Relaxed surfaces of Ti2N2Se (P63/mmc)

Miller indices refer to the conventional cell with roughly a = 3.4 Å, c = 12.8 Å. A slab's termination, or an adsorbate's site, needn't be the most stable one. Unless it was free, the lattice is the bulk crystal's, which may come from another functional.

A (0001) slab (8 N, 4 Se and 8 Ti atoms), relaxed in r2SCAN:
20
Lattice="3.4258 0 0 0 5.9336 0 0 0 27.2714" pbc="T T F"
Se 0 5.862 7.481
Ti 1.713 0.86 9.185
Ti 0 4.019 9.439
N 0 2.106 9.486
N 1.713 4.888 9.725
N 1.713 1.009 11.249
N 0 3.958 11.402
Ti 0 1.98 11.576
Ti 1.713 4.969 11.757
Se 0 0.016 13.626
Se 1.713 2.983 13.646
Ti 0 2.002 15.514
Ti 1.713 4.946 15.695
N 1.713 0.992 15.869
N 0 3.976 16.022
N 0 1.921 17.547
Ti 1.713 1.052 17.832
N 1.713 5.072 17.785
Ti 0 3.827 18.086
Se 1.713 2.896 19.79

A (0001) slab (4 N, 2 Se and 4 Ti atoms), relaxed in r2SCAN with the first 3 atoms held:
10
Lattice="3.4258 0 0 -1.7129 2.9668 0 0 0 25.3182" pbc="T T F"
N 1.713 0.989 11.324
Ti 0 1.978 11.683
Se 0 0 13.636
Se 0 0 7.354
Ti 1.713 0.989 9.252
N 0 1.978 9.712
Ti 0 1.978 15.455
N 1.713 0.989 15.937
Ti 1.713 0.989 17.804
N 0 1.978 17.977
